Ca6HfSe8 (Fm-3m)

Ca6HfSe8 was derived from Ca6HfS8 (Fm-3m; itself a constructed crystal) by replacing S by Se.

VASP relaxed the cell in r2SCAN, with PBE PAW potentials (Ca_sv, Se, Hf_pv), a 450 eV cutoff, Gaussian smearing of 0.02 eV. That geometry also served for G0W0@r2SCAN (VASP). A copy was also relaxed with PBEsol (VASP).

Computing times, on virtual CPUs of a shared Intel Xeon server
Method | k-points | One run
r2SCAN (VASP) | 4×4×4 | 4.3 min on 2 CPUs
PBEsol (VASP) | 4×4×4 | 3.4 min on 1 CPU
LAK (VASP) | 4×4×4 | 12 min on 2 CPUs
r2SCAN0 (VASP) | 2×2×2 | 4.7 min on 6 CPUs
HSE06 (VASP) | 2×2×2 | 4 min on 16 CPUs
G0W0@r2SCAN (VASP) | 2×2×2 | 28 min on 16 CPUs
evGW0@r2SCAN (VASP) | 2×2×2 | 9.6 min on 16 CPUs
One run is the wall time to compute the 15-atom cell from scratch, at fixed geometry with those k-points, plus any analysis of its bands, orbitals and charges, which differs between methods. Semilocal runs correct the energies, forces and stresses of HSE06 (VASP) for a coarse k-mesh, and a single run's time leaves them out.

The G0W0@r2SCAN gap is rough, as its basis and k-mesh aren't fully converged.

Property | r2SCAN | G0W0@r2SCAN | PBEsol
Band gap (eV) | 2.30 | 3.51 | 1.72
Formation energy (eV/atom) | −2.164 | n/a | −1.889
Volume per atom (Å³) | 27.27 | n/a | 26.37
Bulk modulus (GPa) | 46 | n/a | 46

In r2SCAN the gap is direct; the valence edge is mainly Se p; the conduction edge is mainly Hf d and Ca d. The self-consistent evGW0@r2SCAN in the program VASP gives a band gap of 3.51 eV.

At 0 K, PBEsol finds no imaginary vibration at the zone centre.

The crystal is cubic (Fm-3m). Its primitive cell in extended XYZ format, in Å:
15
Lattice="6.8034 2.4054 4.1662 6.8034 -4.8107 0 6.8034 2.4054 -4.1662" pbc="T T T"
Se 5.103 0 0
Se 15.308 0 0
Se 8.367 1.299 2.251
Se 12.043 -1.299 -2.251
Se 8.367 -2.599 0
Se 12.043 2.599 0
Se 8.367 1.299 -2.251
Se 12.043 -1.299 2.251
Ca 3.402 1.203 2.083
Ca 6.803 2.405 0
Ca 6.803 -1.203 -2.083
Ca 3.402 -2.405 0
Ca 6.803 -1.203 2.083
Ca 3.402 1.203 -2.083
Hf 0 0 0